Relaxed structures from a DFT study of the etch step (*Si)2(*SiF)SiF → (*Si)2SiF2 + *Si (F moving from its neighbour; once the site has reacted with 1 F2) on bare Si(100), with buckled dimers (p(2×2))

They can include metastable forms and reference structures, such as a clean host or a free molecule. Learned potentials proposed many of the starting structures, and made any amorphous part.

A slab (F2H16Si56), relaxed in r2SCAN+rVV10 with the first 32 atoms held:
74
Lattice="10.8715 0 0 0 10.8715 0 0 0 22.5" pbc="T T F"
H 0.814 0.797 6.007
H 6.227 0.815 6
H 1.92 1.904 6.007
H 7.338 1.927 6
H 3.515 3.532 6.007
H 8.969 3.509 6
H 4.622 4.638 6.007
H 10.08 4.62 6
H 6.25 6.233 6.007
H 0.791 6.251 6
H 7.356 7.339 6.007
H 1.903 7.362 6
H 3.533 8.945 6
H 8.951 8.968 6.007
H 4.644 10.056 6
H 10.057 10.074 6.007
Si 0 0 6.928
Si 5.436 0 6.928
Si 2.718 2.718 6.928
Si 8.154 2.718 6.928
Si 0 5.436 6.928
Si 5.436 5.436 6.928
Si 2.718 8.154 6.928
Si 8.154 8.154 6.928
Si 4.077 1.359 8.287
Si 9.513 1.359 8.287
Si 1.359 4.077 8.287
Si 6.795 4.077 8.287
Si 4.077 6.795 8.287
Si 9.513 6.795 8.287
Si 1.359 9.513 8.287
Si 6.795 9.513 8.287
Si 5.468 2.696 9.647
Si 10.837 2.75 9.637
Si 8.182 5.404 9.637
Si 0.008 8.13 9.648
Si 5.405 8.191 9.636
Si 2.738 10.859 9.638
Si 8.136 0.01 9.653
Si 2.718 5.44 9.655
Si 1.351 1.371 10.899
Si 6.792 6.798 10.876
Si 4.12 4.082 10.958
Si 9.486 9.482 10.955
Si 6.804 1.364 11.084
Si 9.503 4.068 11.097
Si 1.353 6.783 11.061
Si 4.079 9.536 11.083
Si 10.834 0.035 12.221
Si 2.714 2.719 12.245
Si 5.512 5.456 12.262
Si 8.093 8.117 12.276
Si 2.7 8.159 12.435
Si 5.433 0.029 12.493
Si 8.162 2.698 12.514
Si 0.012 5.427 12.478
Si 4.124 6.748 13.685
Si 6.897 9.513 13.744
Si 1.293 9.584 13.712
Si 9.609 1.278 13.776
Si 4.077 1.513 13.786
Si 1.334 3.918 13.765
Si 6.761 4.169 13.778
Si 9.354 6.738 13.755
Si 1.982 0.796 14.515
Si 3.402 4.682 14.494
Si 10.095 8.837 14.474
Si 5.589 8.028 14.988
Si 5.042 3.201 15.129
Si 8.598 10.453 15.096
Si 0.35 2.31 15.2
Si 8.322 5.196 15.251
F 6.575 7.005 15.784
F 4.784 8.761 16.155

A slab (F2H16Si56), relaxed in r2SCAN+rVV10 with the first 32 atoms held:
74
Lattice="10.8715 0 0 0 10.8715 0 0 0 22.5" pbc="T T F"
H 0.814 0.797 6.007
H 6.227 0.815 6
H 1.92 1.904 6.007
H 7.338 1.927 6
H 3.515 3.532 6.007
H 8.969 3.509 6
H 4.622 4.638 6.007
H 10.08 4.62 6
H 6.25 6.233 6.007
H 0.791 6.251 6
H 7.356 7.339 6.007
H 1.903 7.362 6
H 3.533 8.945 6
H 8.951 8.968 6.007
H 4.644 10.056 6
H 10.057 10.074 6.007
Si 0 0 6.928
Si 5.436 0 6.928
Si 2.718 2.718 6.928
Si 8.154 2.718 6.928
Si 0 5.436 6.928
Si 5.436 5.436 6.928
Si 2.718 8.154 6.928
Si 8.154 8.154 6.928
Si 4.077 1.359 8.287
Si 9.513 1.359 8.287
Si 1.359 4.077 8.287
Si 6.795 4.077 8.287
Si 4.077 6.795 8.287
Si 9.513 6.795 8.287
Si 1.359 9.513 8.287
Si 6.795 9.513 8.287
Si 8.13 0.008 9.647
Si 5.458 2.717 9.649
Si 10.849 2.741 9.634
Si 8.189 5.4 9.643
Si 2.71 5.459 9.648
Si 0.001 8.132 9.648
Si 5.413 8.176 9.645
Si 2.748 10.842 9.638
Si 1.362 1.356 10.891
Si 6.805 6.785 10.901
Si 4.109 4.115 10.962
Si 9.475 9.481 10.96
Si 6.796 1.371 11.057
Si 9.524 4.066 11.091
Si 1.348 6.794 11.057
Si 4.076 9.514 11.092
Si 10.83 0.038 12.216
Si 2.681 2.759 12.217
Si 5.453 5.525 12.315
Si 8.065 8.139 12.313
Si 5.455 0.024 12.46
Si 8.185 2.667 12.474
Si 0.05 5.406 12.474
Si 2.694 8.136 12.459
Si 4.013 1.439 13.712
Si 1.279 9.577 13.713
Si 9.607 1.271 13.781
Si 1.444 3.98 13.779
Si 6.842 4.132 13.761
Si 4.078 6.744 13.799
Si 9.457 6.751 13.759
Si 6.851 9.515 13.8
Si 4.688 3.542 14.444
Si 10.044 8.905 14.443
Si 1.902 0.816 14.486
Si 7.379 6.211 14.632
Si 0.35 2.367 15.149
Si 3.098 5.04 15.128
Si 5.251 8.344 15.064
Si 8.549 10.495 15.139
F 4.119 9.477 15.37
F 5.629 7.963 16.568

A slab (F2H16Si56), relaxed in r2SCAN+rVV10 with the first 32 atoms held:
74
Lattice="10.8715 0 0 0 10.8715 0 0 0 22.5" pbc="T T F"
H 0.814 0.798 6.007
H 6.227 0.815 6
H 1.92 1.904 6.007
H 7.338 1.927 6
H 3.515 3.532 6.007
H 8.969 3.509 6
H 4.622 4.638 6.007
H 10.08 4.62 6
H 6.25 6.233 6.007
H 0.791 6.251 6
H 7.356 7.339 6.007
H 1.903 7.362 6
H 3.533 8.945 6
H 8.951 8.968 6.007
H 4.644 10.056 6
H 10.057 10.074 6.007
Si 0 0 6.928
Si 5.436 0 6.928
Si 2.718 2.718 6.928
Si 8.154 2.718 6.928
Si 0 5.436 6.928
Si 5.436 5.436 6.928
Si 2.718 8.154 6.928
Si 8.154 8.154 6.928
Si 4.077 1.359 8.287
Si 9.513 1.359 8.287
Si 1.359 4.077 8.287
Si 6.795 4.077 8.287
Si 4.077 6.795 8.287
Si 9.513 6.795 8.287
Si 1.359 9.513 8.287
Si 6.795 9.513 8.287
Si 5.459 2.71 9.648
Si 10.84 2.752 9.636
Si 8.185 5.408 9.636
Si 0.021 8.122 9.647
Si 5.398 8.185 9.635
Si 2.731 10.852 9.637
Si 8.149 0 9.655
Si 2.708 5.454 9.652
Si 1.347 1.367 10.897
Si 6.792 6.797 10.876
Si 4.107 4.103 10.954
Si 9.507 9.47 10.958
Si 6.807 1.366 11.061
Si 9.522 4.087 11.096
Si 1.354 6.786 11.084
Si 4.053 9.511 11.083
Si 10.87 0.004 12.244
Si 2.682 2.754 12.22
Si 5.471 5.497 12.275
Si 8.133 8.077 12.262
Si 5.431 0.019 12.436
Si 8.162 2.707 12.479
Si 0.02 5.427 12.514
Si 2.688 8.158 12.493
Si 4.005 1.426 13.713
Si 4.075 6.693 13.743
Si 6.841 9.465 13.685
Si 9.672 1.385 13.765
Si 1.438 3.978 13.776
Si 6.851 4.238 13.755
Si 9.422 6.83 13.779
Si 1.205 9.514 13.786
Si 1.92 0.739 14.514
Si 4.75 3.498 14.473
Si 8.906 10.188 14.493
Si 5.559 8.001 14.988
Si 3.134 4.993 15.097
Si 10.388 8.549 15.131
Si 0.405 2.369 15.204
Si 8.397 5.266 15.249
F 6.581 7.016 15.787
F 4.823 8.808 16.152
